Relaxed structures from a DFT study of these cases:
- a 2-atom Ni cluster on bare GaN(10-10)
- a single Ni adatom on bare GaN(10-10)
- a 3-atom Ni cluster on bare GaN(10-10)
- a 4-atom Ni cluster on bare GaN(10-10)
- a 5-atom Ni cluster on bare GaN(10-10)
- a 6-atom Ni cluster on bare GaN(10-10)

They can include metastable forms and reference structures, such as a clean host or a free molecule. Learned potentials proposed many of the starting structures, and made any amorphous part.

A slab (Ga48N48Ni5), relaxed in PBEsol with the first 48 atoms held:
101
Lattice="10.8451 0 0 -4.9375 9.0948 0 0 0 27.6" pbc="T T F"
N 8.517 0.959 2
N 0.464 2.475 2
N 3.256 3.991 2
N 6.048 5.507 2
N -2.005 7.022 2
N 0.787 8.538 2
Ga 1.319 0.9 2.248
Ga 4.111 2.416 2.248
Ga 6.903 3.932 2.248
Ga -1.15 5.448 2.248
Ga 1.642 6.964 2.248
Ga 4.434 8.479 2.248
Ga 6.825 0.746 2.797
Ga -1.228 2.262 2.797
Ga 1.564 3.778 2.797
Ga 4.356 5.293 2.797
Ga -3.697 6.809 2.797
Ga -0.904 8.325 2.797
N 3.105 0.939 2.882
N 5.898 2.455 2.882
N -2.156 3.97 2.882
N 0.637 5.486 2.882
N 3.429 7.002 2.882
N -4.624 8.518 2.882
N 7.118 0.207 4.729
N -0.935 1.723 4.729
N 1.857 3.238 4.729
N 4.649 4.754 4.729
N -3.404 6.27 4.729
N -0.612 7.786 4.729
Ga -0.011 0.02 4.779
Ga 2.781 1.536 4.779
Ga 5.573 3.052 4.779
Ga -2.48 4.567 4.779
Ga 0.312 6.083 4.779
Ga 3.105 7.599 4.779
N 1.699 0.199 5.649
Ga 8.215 1.514 5.622
N 4.491 1.715 5.649
Ga 0.162 3.03 5.622
N 7.284 3.231 5.649
Ga 2.955 4.546 5.622
N -0.77 4.747 5.649
Ga 5.747 6.062 5.622
N 2.023 6.263 5.649
Ga -2.306 7.578 5.622
N 4.815 7.778 5.649
Ga 0.486 9.093 5.622
Ga 1.397 0.768 7.504
N 8.508 0.953 7.459
Ga 4.184 2.267 7.527
N 0.475 2.477 7.455
Ga 6.961 3.79 7.491
N 3.247 3.985 7.501
Ga -1.064 5.319 7.491
N 6.042 5.508 7.482
Ga 1.723 6.828 7.516
N -1.998 7.027 7.481
Ga 4.507 8.345 7.505
N 0.787 8.546 7.505
Ga -1.241 2.29 8.331
N 8.672 3.998 8.348
Ga 6.838 0.78 8.406
N 3.076 0.958 8.446
N 5.89 2.485 8.432
Ga 1.53 3.773 8.41
Ga 4.34 5.318 8.369
N 0.625 5.503 8.412
Ga -3.702 6.838 8.361
N 3.428 7.034 8.434
Ga -0.931 8.348 8.399
N -4.628 8.531 8.402
N -0.906 1.708 10.089
Ga 8.377 4.514 10.194
N 7.44 6.237 10.215
Ga 0.027 0.016 10.262
N 7.16 0.208 10.288
Ga 5.571 2.996 10.338
N 1.838 3.187 10.294
N 4.66 4.729 10.282
Ga 0.369 6.073 10.296
Ga 3.093 7.571 10.341
N -0.606 7.758 10.28
Ga 2.809 1.486 10.371
Ga 5.37 0.132 10.896
Ga 2.857 4.657 10.895
Ga 5.707 6.154 10.973
N 7.312 3.2 11.106
N -0.752 4.721 11.07
Ga 8.345 1.513 11.22
N 4.497 1.705 11.186
Ga 0.103 2.947 11.249
N 2.029 6.254 11.17
Ga -2.3 7.497 11.221
N 4.818 7.778 11.228
N 1.734 0.118 11.263
Ni 0.747 1.036 12.58
Ni -1.504 5.211 12.632
Ni 4.674 9.081 12.577
Ni 7.742 3.634 12.811
Ni -1.218 2.291 13.138

A slab (Ga48N48Ni5), relaxed in rev-vdW-DF2 with the first 48 atoms held:
101
Lattice="10.8451 0 0 -4.9375 9.0948 0 0 0 27.6" pbc="T T F"
N 8.517 0.959 2
N 0.464 2.475 2
N 3.256 3.991 2
N 6.048 5.507 2
N -2.005 7.022 2
N 0.787 8.538 2
Ga 1.319 0.9 2.248
Ga 4.111 2.416 2.248
Ga 6.903 3.932 2.248
Ga -1.15 5.448 2.248
Ga 1.642 6.964 2.248
Ga 4.434 8.479 2.248
Ga 6.825 0.746 2.797
Ga -1.228 2.262 2.797
Ga 1.564 3.778 2.797
Ga 4.356 5.293 2.797
Ga -3.697 6.809 2.797
Ga -0.904 8.325 2.797
N 3.105 0.939 2.882
N 5.898 2.455 2.882
N -2.156 3.97 2.882
N 0.637 5.486 2.882
N 3.429 7.002 2.882
N -4.624 8.518 2.882
N 7.118 0.207 4.729
N -0.935 1.723 4.729
N 1.857 3.238 4.729
N 4.649 4.754 4.729
N -3.404 6.27 4.729
N -0.612 7.786 4.729
Ga -0.011 0.02 4.779
Ga 2.781 1.536 4.779
Ga 5.573 3.052 4.779
Ga -2.48 4.567 4.779
Ga 0.312 6.083 4.779
Ga 3.105 7.599 4.779
N 1.699 0.199 5.649
Ga 8.215 1.514 5.622
N 4.491 1.715 5.649
Ga 0.162 3.03 5.622
N 7.284 3.231 5.649
Ga 2.955 4.546 5.622
N -0.77 4.747 5.649
Ga 5.747 6.062 5.622
N 2.023 6.263 5.649
Ga -2.306 7.578 5.622
N 4.815 7.778 5.649
Ga 0.486 9.093 5.622
Ga 1.401 0.765 7.52
N 8.508 0.955 7.476
Ga 4.186 2.265 7.546
N 0.473 2.478 7.472
Ga 6.963 3.786 7.509
N 3.246 3.986 7.517
Ga -1.061 5.315 7.507
N 6.041 5.508 7.496
Ga 1.724 6.826 7.534
N -1.998 7.027 7.494
Ga 4.506 8.341 7.522
N 0.785 8.547 7.519
Ga 6.839 0.776 8.44
Ga -1.236 2.281 8.376
Ga 1.533 3.77 8.445
N 8.676 3.994 8.381
Ga 4.343 5.314 8.405
N 0.624 5.502 8.448
Ga -3.7 6.833 8.395
Ga -0.929 8.345 8.433
N -4.629 8.532 8.432
N 3.075 0.96 8.482
N 5.89 2.486 8.471
N 3.426 7.034 8.472
N -0.905 1.708 10.155
Ga 8.38 4.513 10.232
Ga 0.032 0.006 10.301
N 7.16 0.211 10.336
N 1.831 3.188 10.345
N 4.659 4.73 10.329
Ga 0.366 6.069 10.343
N 7.443 6.241 10.257
N -0.611 7.759 10.324
Ga 2.807 1.483 10.421
Ga 5.576 2.996 10.393
Ga 3.098 7.568 10.393
Ga 5.373 0.122 10.981
Ga 2.859 4.65 10.984
Ga 5.721 6.138 11.067
N 7.319 3.211 11.185
N -0.766 4.732 11.156
N 2.023 6.259 11.244
N 1.723 0.125 11.329
Ga 8.339 1.512 11.298
N 4.496 1.708 11.259
Ga 0.099 2.95 11.336
Ga -2.296 7.491 11.313
N 4.824 7.781 11.291
Ni 0.757 1.037 12.695
Ni -1.501 5.335 12.715
Ni 4.66 9.06 12.686
Ni 7.729 3.727 12.899
Ni -1.237 2.292 13.26

A slab (Ga48N48Ni5), relaxed in PBEsol with the first 48 atoms held:
101
Lattice="10.8451 0 0 -4.9375 9.0948 0 0 0 27.6" pbc="T T F"
N 8.517 0.959 2
N 0.464 2.475 2
N 3.256 3.991 2
N 6.048 5.507 2
N -2.005 7.022 2
N 0.787 8.538 2
Ga 1.319 0.9 2.248
Ga 4.111 2.416 2.248
Ga 6.903 3.932 2.248
Ga -1.15 5.448 2.248
Ga 1.642 6.964 2.248
Ga 4.434 8.479 2.248
Ga 6.825 0.746 2.797
Ga -1.228 2.262 2.797
Ga 1.564 3.778 2.797
Ga 4.356 5.293 2.797
Ga -3.697 6.809 2.797
Ga -0.904 8.325 2.797
N 3.105 0.939 2.882
N 5.898 2.455 2.882
N -2.156 3.97 2.882
N 0.637 5.486 2.882
N 3.429 7.002 2.882
N -4.624 8.518 2.882
N 7.118 0.207 4.729
N -0.935 1.723 4.729
N 1.857 3.238 4.729
N 4.649 4.754 4.729
N -3.404 6.27 4.729
N -0.612 7.786 4.729
Ga -0.011 0.02 4.779
Ga 2.781 1.536 4.779
Ga 5.573 3.052 4.779
Ga -2.48 4.567 4.779
Ga 0.312 6.083 4.779
Ga 3.105 7.599 4.779
N 1.699 0.199 5.649
Ga 8.215 1.514 5.622
N 4.491 1.715 5.649
Ga 0.162 3.03 5.622
N 7.284 3.231 5.649
Ga 2.955 4.546 5.622
N -0.77 4.747 5.649
Ga 5.747 6.062 5.622
N 2.023 6.263 5.649
Ga -2.306 7.578 5.622
N 4.815 7.778 5.649
Ga 0.486 9.093 5.622
N -2.016 7.013 7.448
N 0.801 8.542 7.448
Ga 1.393 0.759 7.517
N 8.525 0.96 7.483
Ga 4.188 2.277 7.517
N 0.467 2.473 7.49
Ga 6.978 3.784 7.526
N 3.256 3.987 7.49
Ga -1.074 5.307 7.507
N 6.043 5.5 7.483
Ga 1.719 6.823 7.507
Ga 4.518 8.336 7.526
Ga -0.936 8.383 8.287
Ga 6.801 0.775 8.356
N 3.076 0.993 8.437
Ga -1.232 2.278 8.374
N 5.869 2.482 8.447
Ga 1.564 3.779 8.379
N -2.152 3.988 8.428
Ga 4.345 5.305 8.374
N 0.64 5.48 8.414
Ga -3.708 6.845 8.356
N 3.412 7.009 8.428
N -4.632 8.557 8.448
N -0.596 7.756 10.021
N 7.169 0.186 10.19
N 7.431 6.216 10.19
N -0.896 1.715 10.3
N 1.864 3.225 10.323
Ga 8.332 4.518 10.327
N 4.633 4.717 10.3
Ga 0.309 6.089 10.265
Ga 3.164 7.601 10.327
Ga 2.825 1.456 10.392
Ga 5.573 2.976 10.401
Ga -4.885 9.074 10.401
Ga 8.134 1.643 10.888
Ga 5.683 6.201 10.888
Ga 0.076 3.195 10.983
Ga 2.863 4.708 10.983
Ga -2.229 7.509 11.017
Ga 0.501 8.991 11.017
N 7.278 3.219 11.183
N 4.828 7.777 11.183
N 1.746 0.136 11.251
N 4.519 1.641 11.251
N -0.817 4.815 11.26
N 1.992 6.34 11.26
Ni -1.045 6.192 12.601
Ni 0.961 7.28 12.601
Ni 4.54 0.634 12.916
Ni -2.357 8.664 12.916
Ni -0.63 7.82 14.192

A slab (Ga48N48Ni5), relaxed in rev-vdW-DF2 with the first 48 atoms held:
101
Lattice="10.8451 0 0 -4.9375 9.0948 0 0 0 27.6" pbc="T T F"
N 8.517 0.959 2
N 0.464 2.475 2
N 3.256 3.991 2
N 6.048 5.507 2
N -2.005 7.022 2
N 0.787 8.538 2
Ga 1.319 0.9 2.248
Ga 4.111 2.416 2.248
Ga 6.903 3.932 2.248
Ga -1.15 5.448 2.248
Ga 1.642 6.964 2.248
Ga 4.434 8.479 2.248
Ga 6.825 0.746 2.797
Ga -1.228 2.262 2.797
Ga 1.564 3.778 2.797
Ga 4.356 5.293 2.797
Ga -3.697 6.809 2.797
Ga -0.904 8.325 2.797
N 3.105 0.939 2.882
N 5.898 2.455 2.882
N -2.156 3.97 2.882
N 0.637 5.486 2.882
N 3.429 7.002 2.882
N -4.624 8.518 2.882
N 7.118 0.207 4.729
N -0.935 1.723 4.729
N 1.857 3.238 4.729
N 4.649 4.754 4.729
N -3.404 6.27 4.729
N -0.612 7.786 4.729
Ga -0.011 0.02 4.779
Ga 2.781 1.536 4.779
Ga 5.573 3.052 4.779
Ga -2.48 4.567 4.779
Ga 0.312 6.083 4.779
Ga 3.105 7.599 4.779
N 1.699 0.199 5.649
Ga 8.215 1.514 5.622
N 4.491 1.715 5.649
Ga 0.162 3.03 5.622
N 7.284 3.231 5.649
Ga 2.955 4.546 5.622
N -0.77 4.747 5.649
Ga 5.747 6.062 5.622
N 2.023 6.263 5.649
Ga -2.306 7.578 5.622
N 4.815 7.778 5.649
Ga 0.486 9.093 5.622
Ga 1.395 0.754 7.535
N 8.522 0.96 7.499
Ga 4.192 2.273 7.535
N 0.465 2.472 7.504
Ga 6.98 3.781 7.544
N 3.258 3.988 7.504
Ga -1.074 5.303 7.523
N 6.045 5.503 7.499
Ga 1.722 6.821 7.523
N -2.014 7.016 7.465
Ga 4.519 8.333 7.544
N 0.798 8.542 7.465
Ga -0.931 8.374 8.334
Ga 6.803 0.77 8.393
Ga -1.231 2.273 8.407
Ga 1.566 3.775 8.409
Ga 4.348 5.302 8.407
N 0.64 5.48 8.442
Ga -3.705 6.841 8.393
N 3.077 0.99 8.471
N 5.871 2.483 8.484
N -2.153 3.988 8.465
N 3.412 7.009 8.465
N -4.634 8.556 8.484
N -0.596 7.757 10.088
N 7.162 0.185 10.242
N 7.436 6.221 10.242
N -0.899 1.715 10.346
N 4.636 4.72 10.346
Ga 0.314 6.081 10.301
Ga 2.824 1.457 10.432
N 1.864 3.226 10.365
Ga 8.337 4.516 10.377
Ga 3.163 7.595 10.377
Ga 5.576 2.977 10.451
Ga -4.888 9.072 10.452
Ga 8.135 1.633 10.978
Ga 5.691 6.194 10.978
Ga 0.083 3.181 11.068
Ga 2.871 4.694 11.068
Ga -2.228 7.507 11.108
Ga 0.502 8.99 11.108
N 1.743 0.144 11.313
N 4.514 1.649 11.313
N 7.278 3.223 11.259
N -0.81 4.818 11.322
N 1.985 6.335 11.322
N 4.824 7.778 11.259
Ni -1.047 6.177 12.715
Ni 0.975 7.274 12.715
Ni 4.533 0.674 13.018
Ni -2.386 8.692 13.019
Ni -0.639 7.837 14.32

A slab (Ga48N48Ni6, net moment 4 μB), relaxed in r2SCAN+rVV10 with the first 48 atoms held:
102
Lattice="10.8451 0 0 -4.9375 9.0948 0 0 0 27.6" pbc="T T F"
N 8.517 0.959 2
N 0.464 2.475 2
N 3.256 3.991 2
N 6.048 5.507 2
N -2.005 7.022 2
N 0.787 8.538 2
Ga 1.319 0.9 2.248
Ga 4.111 2.416 2.248
Ga 6.903 3.932 2.248
Ga -1.15 5.448 2.248
Ga 1.642 6.964 2.248
Ga 4.434 8.479 2.248
Ga 6.825 0.746 2.797
Ga -1.228 2.262 2.797
Ga 1.564 3.778 2.797
Ga 4.356 5.293 2.797
Ga -3.697 6.809 2.797
Ga -0.904 8.325 2.797
N 3.105 0.939 2.882
N 5.898 2.455 2.882
N -2.156 3.97 2.882
N 0.637 5.486 2.882
N 3.429 7.002 2.882
N -4.624 8.518 2.882
N 7.118 0.207 4.729
N -0.935 1.723 4.729
N 1.857 3.238 4.729
N 4.649 4.754 4.729
N -3.404 6.27 4.729
N -0.612 7.786 4.729
Ga -0.011 0.02 4.779
Ga 2.781 1.536 4.779
Ga 5.573 3.052 4.779
Ga -2.48 4.567 4.779
Ga 0.312 6.083 4.779
Ga 3.105 7.599 4.779
N 1.699 0.199 5.649
Ga 8.215 1.514 5.622
N 4.491 1.715 5.649
Ga 0.162 3.03 5.622
N 7.284 3.231 5.649
Ga 2.955 4.546 5.622
N -0.77 4.747 5.649
Ga 5.747 6.062 5.622
N 2.023 6.263 5.649
Ga -2.306 7.578 5.622
N 4.815 7.778 5.649
Ga 0.486 9.093 5.622
Ga 1.398 0.76 7.512
N 8.524 0.962 7.481
Ga 4.179 2.283 7.497
N 0.474 2.484 7.495
Ga 6.978 3.802 7.497
N 3.252 3.99 7.46
Ga -1.076 5.305 7.512
N 6.051 5.51 7.46
Ga 1.71 6.817 7.497
N -2.018 7.019 7.495
Ga 4.52 8.342 7.497
N 0.781 8.533 7.481
Ga 6.817 0.762 8.343
N 3.103 0.968 8.418
Ga -1.236 2.291 8.362
N 5.894 2.46 8.385
Ga 1.582 3.816 8.401
N 8.666 3.989 8.418
Ga 4.337 5.331 8.351
N 0.624 5.512 8.411
Ga 7.106 6.816 8.403
N 3.407 7.039 8.371
Ga -0.925 8.347 8.361
N 6.206 8.543 8.41
N 4.659 4.741 10.111
N 7.137 0.169 10.237
Ga 5.569 3.056 10.225
Ga 2.768 1.507 10.322
N -0.92 1.695 10.266
N 1.893 3.234 10.274
Ga -2.448 4.561 10.322
Ga 0.321 6.02 10.319
N 7.428 6.235 10.275
Ga 3.147 7.528 10.254
N -0.596 7.753 10.267
Ga -4.904 9.074 10.318
Ga 5.38 0.086 10.941
Ga 0.117 3.167 10.896
Ga -2.397 7.691 10.895
Ga 8.168 1.591 10.955
N 2.033 6.22 11.091
N 4.85 7.741 11.079
N 1.711 0.193 11.15
N 4.503 1.701 11.177
N 7.286 3.211 11.172
N -0.77 4.732 11.155
Ga 3.064 4.529 11.261
Ga 5.7 5.972 11.263
Ni 4.302 2.959 12.617
Ni 6.366 4.057 12.624
Ni 2.444 6.454 12.874
Ni 4.418 7.528 12.871
Ni 4.434 5.174 13.248
Ni 3.546 6.676 14.809

A slab (Ga48N48Ni6, net moment 4 μB), relaxed in r2SCAN+rVV10 with the first 48 atoms held:
102
Lattice="10.8451 0 0 -4.9375 9.0948 0 0 0 27.6" pbc="T T F"
N 8.517 0.959 2
N 0.464 2.475 2
N 3.256 3.991 2
N 6.048 5.507 2
N -2.005 7.022 2
N 0.787 8.538 2
Ga 1.319 0.9 2.248
Ga 4.111 2.416 2.248
Ga 6.903 3.932 2.248
Ga -1.15 5.448 2.248
Ga 1.642 6.964 2.248
Ga 4.434 8.479 2.248
Ga 6.825 0.746 2.797
Ga -1.228 2.262 2.797
Ga 1.564 3.778 2.797
Ga 4.356 5.293 2.797
Ga -3.697 6.809 2.797
Ga -0.904 8.325 2.797
N 3.105 0.939 2.882
N 5.898 2.455 2.882
N -2.156 3.97 2.882
N 0.637 5.486 2.882
N 3.429 7.002 2.882
N -4.624 8.518 2.882
N 7.118 0.207 4.729
N -0.935 1.723 4.729
N 1.857 3.238 4.729
N 4.649 4.754 4.729
N -3.404 6.27 4.729
N -0.612 7.786 4.729
Ga -0.011 0.02 4.779
Ga 2.781 1.536 4.779
Ga 5.573 3.052 4.779
Ga -2.48 4.567 4.779
Ga 0.312 6.083 4.779
Ga 3.105 7.599 4.779
N 1.699 0.199 5.649
Ga 8.215 1.514 5.622
N 4.491 1.715 5.649
Ga 0.162 3.03 5.622
N 7.284 3.231 5.649
Ga 2.955 4.546 5.622
N -0.77 4.747 5.649
Ga 5.747 6.062 5.622
N 2.023 6.263 5.649
Ga -2.306 7.578 5.622
N 4.815 7.778 5.649
Ga 0.486 9.093 5.622
Ga 1.38 0.76 7.489
N 8.509 0.965 7.498
Ga 4.196 2.289 7.489
N 0.465 2.478 7.491
Ga 6.977 3.796 7.51
N 3.253 3.991 7.491
Ga -1.083 5.306 7.492
N 6.046 5.515 7.498
Ga 1.725 6.83 7.493
N -2.012 7.015 7.457
Ga 4.507 8.342 7.51
N 0.798 8.54 7.457
N 3.093 0.961 8.342
Ga -0.917 8.349 8.331
Ga 6.787 0.762 8.392
Ga -1.232 2.292 8.387
N 5.875 2.485 8.415
Ga 1.558 3.79 8.398
N -2.163 3.998 8.41
Ga 4.333 5.314 8.388
N 0.638 5.483 8.364
Ga -3.69 6.851 8.39
N 3.409 7.023 8.413
N -4.638 8.553 8.413
N -0.59 7.746 10.091
Ga 2.829 1.449 10.192
Ga 0.327 6.056 10.185
N 7.107 0.178 10.265
N -0.929 1.721 10.28
Ga 5.599 3.036 10.319
N 1.879 3.2 10.275
Ga 8.341 4.535 10.296
N 4.645 4.747 10.282
N -3.374 6.262 10.261
Ga 3.145 7.602 10.301
Ga 5.896 9.085 10.315
Ga 8.118 1.639 10.884
Ga 5.696 6.211 10.884
N 1.738 0.115 11.064
N 4.54 1.635 11.068
N -0.791 4.781 11.147
Ga 0.08 3.094 11.195
N 7.28 3.232 11.152
Ga 2.944 4.649 11.196
N 2.004 6.299 11.15
Ga -2.197 7.543 11.195
N 4.818 7.783 11.154
Ga 0.454 8.982 11.199
Ni 2.092 2.8 12.258
Ni -0.94 5.94 12.646
Ni 1.104 7.05 12.646
Ni 2.004 0.564 12.843
Ni 4.013 1.653 12.846
Ni -0.909 8.317 13.097

A slab (Ga48N48Ni6), relaxed in r2SCAN+rVV10 with the first 48 atoms held:
102
Lattice="10.8451 0 0 -4.9375 9.0948 0 0 0 27.6" pbc="T T F"
N 8.517 0.959 2
N 0.464 2.475 2
N 3.256 3.991 2
N 6.048 5.507 2
N -2.005 7.022 2
N 0.787 8.538 2
Ga 1.319 0.9 2.248
Ga 4.111 2.416 2.248
Ga 6.903 3.932 2.248
Ga -1.15 5.448 2.248
Ga 1.642 6.964 2.248
Ga 4.434 8.479 2.248
Ga 6.825 0.746 2.797
Ga -1.228 2.262 2.797
Ga 1.564 3.778 2.797
Ga 4.356 5.293 2.797
Ga -3.697 6.809 2.797
Ga -0.904 8.325 2.797
N 3.105 0.939 2.882
N 5.898 2.455 2.882
N -2.156 3.97 2.882
N 0.637 5.486 2.882
N 3.429 7.002 2.882
N -4.624 8.518 2.882
N 7.118 0.207 4.729
N -0.935 1.723 4.729
N 1.857 3.238 4.729
N 4.649 4.754 4.729
N -3.404 6.27 4.729
N -0.612 7.786 4.729
Ga -0.011 0.02 4.779
Ga 2.781 1.536 4.779
Ga 5.573 3.052 4.779
Ga -2.48 4.567 4.779
Ga 0.312 6.083 4.779
Ga 3.105 7.599 4.779
N 1.699 0.199 5.649
Ga 8.215 1.514 5.622
N 4.491 1.715 5.649
Ga 0.162 3.03 5.622
N 7.284 3.231 5.649
Ga 2.955 4.546 5.622
N -0.77 4.747 5.649
Ga 5.747 6.062 5.622
N 2.023 6.263 5.649
Ga -2.306 7.578 5.622
N 4.815 7.778 5.649
Ga 0.486 9.093 5.622
Ga 1.396 0.76 7.512
N 8.527 0.961 7.48
Ga 4.178 2.284 7.495
N 0.476 2.485 7.494
Ga 6.978 3.804 7.495
N 3.252 3.991 7.461
Ga -1.076 5.306 7.512
N 6.05 5.509 7.461
Ga 1.712 6.816 7.498
N -2.02 7.017 7.494
Ga 4.521 8.34 7.499
N 0.781 8.531 7.48
Ga 6.817 0.761 8.335
N 3.103 0.968 8.416
Ga -1.234 2.293 8.357
N 5.895 2.459 8.379
Ga 1.583 3.819 8.402
N 8.667 3.989 8.417
Ga 4.337 5.329 8.358
N 0.623 5.514 8.412
Ga 7.104 6.815 8.404
N 3.409 7.038 8.374
Ga -0.928 8.347 8.355
N 6.205 8.543 8.413
N 4.657 4.74 10.118
N 7.135 0.171 10.235
Ga 5.568 3.063 10.216
Ga 2.762 1.51 10.317
N -0.917 1.697 10.262
N 1.893 3.237 10.275
Ga -2.449 4.567 10.318
Ga 0.326 6.025 10.319
N 7.424 6.237 10.274
Ga 3.15 7.525 10.259
N -0.599 7.758 10.262
Ga -4.909 9.07 10.323
Ga 5.374 0.096 10.915
Ga 8.165 1.6 10.924
Ga 0.116 3.173 10.892
Ga -2.401 7.693 10.891
N 2.032 6.226 11.094
N 4.84 7.754 11.102
N 1.71 0.195 11.151
N 4.504 1.712 11.162
N 7.283 3.211 11.161
N -0.772 4.737 11.152
Ga 3.062 4.53 11.276
Ga 5.7 5.971 11.282
Ni 4.302 2.893 12.672
Ni 6.391 4.024 12.657
Ni 2.437 6.439 12.899
Ni 4.427 7.497 12.912
Ni 4.425 5.164 13.211
Ni 3.568 6.564 14.842

A slab (Ga48N48Ni6), relaxed in r2SCAN+rVV10 with the first 48 atoms held:
102
Lattice="10.8451 0 0 -4.9375 9.0948 0 0 0 27.6" pbc="T T F"
N 8.517 0.959 2
N 0.464 2.475 2
N 3.256 3.991 2
N 6.048 5.507 2
N -2.005 7.022 2
N 0.787 8.538 2
Ga 1.319 0.9 2.248
Ga 4.111 2.416 2.248
Ga 6.903 3.932 2.248
Ga -1.15 5.448 2.248
Ga 1.642 6.964 2.248
Ga 4.434 8.479 2.248
Ga 6.825 0.746 2.797
Ga -1.228 2.262 2.797
Ga 1.564 3.778 2.797
Ga 4.356 5.293 2.797
Ga -3.697 6.809 2.797
Ga -0.904 8.325 2.797
N 3.105 0.939 2.882
N 5.898 2.455 2.882
N -2.156 3.97 2.882
N 0.637 5.486 2.882
N 3.429 7.002 2.882
N -4.624 8.518 2.882
N 7.118 0.207 4.729
N -0.935 1.723 4.729
N 1.857 3.238 4.729
N 4.649 4.754 4.729
N -3.404 6.27 4.729
N -0.612 7.786 4.729
Ga -0.011 0.02 4.779
Ga 2.781 1.536 4.779
Ga 5.573 3.052 4.779
Ga -2.48 4.567 4.779
Ga 0.312 6.083 4.779
Ga 3.105 7.599 4.779
N 1.699 0.199 5.649
Ga 8.215 1.514 5.622
N 4.491 1.715 5.649
Ga 0.162 3.03 5.622
N 7.284 3.231 5.649
Ga 2.955 4.546 5.622
N -0.77 4.747 5.649
Ga 5.747 6.062 5.622
N 2.023 6.263 5.649
Ga -2.306 7.578 5.622
N 4.815 7.778 5.649
Ga 0.486 9.093 5.622
Ga 1.394 0.772 7.495
N 8.514 0.959 7.461
Ga 4.185 2.274 7.512
N 0.466 2.477 7.461
Ga 6.973 3.784 7.498
N 3.24 3.986 7.494
Ga -1.064 5.309 7.499
N 6.041 5.5 7.48
Ga 1.72 6.823 7.512
N -1.995 7.025 7.48
Ga 4.501 8.347 7.495
N 0.8 8.549 7.494
Ga -3.704 6.824 8.335
Ga 6.844 0.788 8.403
N 3.083 0.957 8.417
Ga -1.247 2.298 8.358
N 5.884 2.482 8.412
Ga 1.519 3.784 8.403
N -2.175 4.007 8.373
Ga 4.333 5.315 8.355
N 0.621 5.512 8.413
N 3.426 7.031 8.416
Ga -0.91 8.356 8.357
N -4.627 8.522 8.38
N -0.926 1.707 10.118
Ga -0.015 0.031 10.216
N 7.459 6.234 10.235
N 7.155 0.206 10.275
Ga 2.812 1.537 10.318
Ga 5.586 2.993 10.319
N 1.837 3.206 10.275
Ga -2.435 4.493 10.258
N 4.661 4.727 10.263
Ga 0.352 6.04 10.322
Ga 3.085 7.574 10.316
N -0.594 7.762 10.262
Ga 5.378 0.142 10.892
Ga 2.859 4.661 10.891
Ga 5.697 6.16 10.915
Ga -2.356 7.662 10.925
N 7.292 3.195 11.095
N -0.746 4.724 11.101
N 1.7 0.18 11.162
N 4.489 1.706 11.152
N 2.033 6.259 11.151
N 4.826 7.775 11.163
Ga 8.324 1.499 11.276
Ga 0.113 2.94 11.28
Ni 0.806 0.992 12.656
Ni 4.625 8.958 12.67
Ni 7.7 3.404 12.898
Ni -1.157 4.465 12.908
Ni -1.157 2.131 13.213
Ni 8.833 3.538 14.84

A slab (Ga48N48Ni6), relaxed in PBEsol with the first 48 atoms held:
102
Lattice="10.8451 0 0 -4.9375 9.0948 0 0 0 27.6" pbc="T T F"
N 8.517 0.959 2
N 0.464 2.475 2
N 3.256 3.991 2
N 6.048 5.507 2
N -2.005 7.022 2
N 0.787 8.538 2
Ga 1.319 0.9 2.248
Ga 4.111 2.416 2.248
Ga 6.903 3.932 2.248
Ga -1.15 5.448 2.248
Ga 1.642 6.964 2.248
Ga 4.434 8.479 2.248
Ga 6.825 0.746 2.797
Ga -1.228 2.262 2.797
Ga 1.564 3.778 2.797
Ga 4.356 5.293 2.797
Ga -3.697 6.809 2.797
Ga -0.904 8.325 2.797
N 3.105 0.939 2.882
N 5.898 2.455 2.882
N -2.156 3.97 2.882
N 0.637 5.486 2.882
N 3.429 7.002 2.882
N -4.624 8.518 2.882
N 7.118 0.207 4.729
N -0.935 1.723 4.729
N 1.857 3.238 4.729
N 4.649 4.754 4.729
N -3.404 6.27 4.729
N -0.612 7.786 4.729
Ga -0.011 0.02 4.779
Ga 2.781 1.536 4.779
Ga 5.573 3.052 4.779
Ga -2.48 4.567 4.779
Ga 0.312 6.083 4.779
Ga 3.105 7.599 4.779
N 1.699 0.199 5.649
Ga 8.215 1.514 5.622
N 4.491 1.715 5.649
Ga 0.162 3.03 5.622
N 7.284 3.231 5.649
Ga 2.955 4.546 5.622
N -0.77 4.747 5.649
Ga 5.747 6.062 5.622
N 2.023 6.263 5.649
Ga -2.306 7.578 5.622
N 4.815 7.778 5.649
Ga 0.486 9.093 5.622
Ga 1.375 0.76 7.489
N 8.511 0.965 7.502
Ga 4.198 2.293 7.489
N 0.463 2.479 7.493
Ga 6.978 3.794 7.518
N 3.253 3.994 7.493
Ga -1.082 5.304 7.5
N 6.047 5.515 7.502
Ga 1.726 6.829 7.5
N -2.015 7.01 7.456
Ga 4.509 8.341 7.518
N 0.804 8.54 7.456
N 3.098 0.952 8.328
Ga -0.913 8.34 8.32
Ga 6.788 0.76 8.401
Ga -1.234 2.292 8.397
N 5.871 2.483 8.43
Ga 1.553 3.798 8.393
N -2.163 3.999 8.427
Ga 4.334 5.315 8.397
N 0.634 5.491 8.386
Ga -3.689 6.848 8.401
N 3.409 7.024 8.427
N -4.633 8.556 8.431
N -0.596 7.757 10.086
Ga 2.841 1.426 10.169
Ga 0.323 6.064 10.226
N 7.105 0.176 10.274
N -0.928 1.72 10.295
Ga 5.6 3.042 10.335
N 1.882 3.193 10.253
Ga 8.341 4.533 10.322
N 4.647 4.747 10.295
N -3.371 6.264 10.274
Ga 3.147 7.601 10.321
Ga 5.89 9.087 10.336
Ga 8.114 1.642 10.892
Ga 5.694 6.216 10.892
N 1.739 0.127 11.098
N 4.531 1.642 11.097
Ga 0.099 3.098 11.187
N 7.275 3.233 11.177
Ga 2.932 4.636 11.187
N -0.794 4.768 11.191
N 2.018 6.295 11.191
Ga -2.181 7.534 11.216
N 4.817 7.786 11.177
Ga 0.454 8.965 11.216
Ni 2.159 2.682 12.144
Ni -0.916 5.993 12.604
Ni 1.059 7.065 12.604
Ni 2.075 0.459 12.856
Ni 4.07 1.542 12.856
Ni -0.883 8.286 13.149
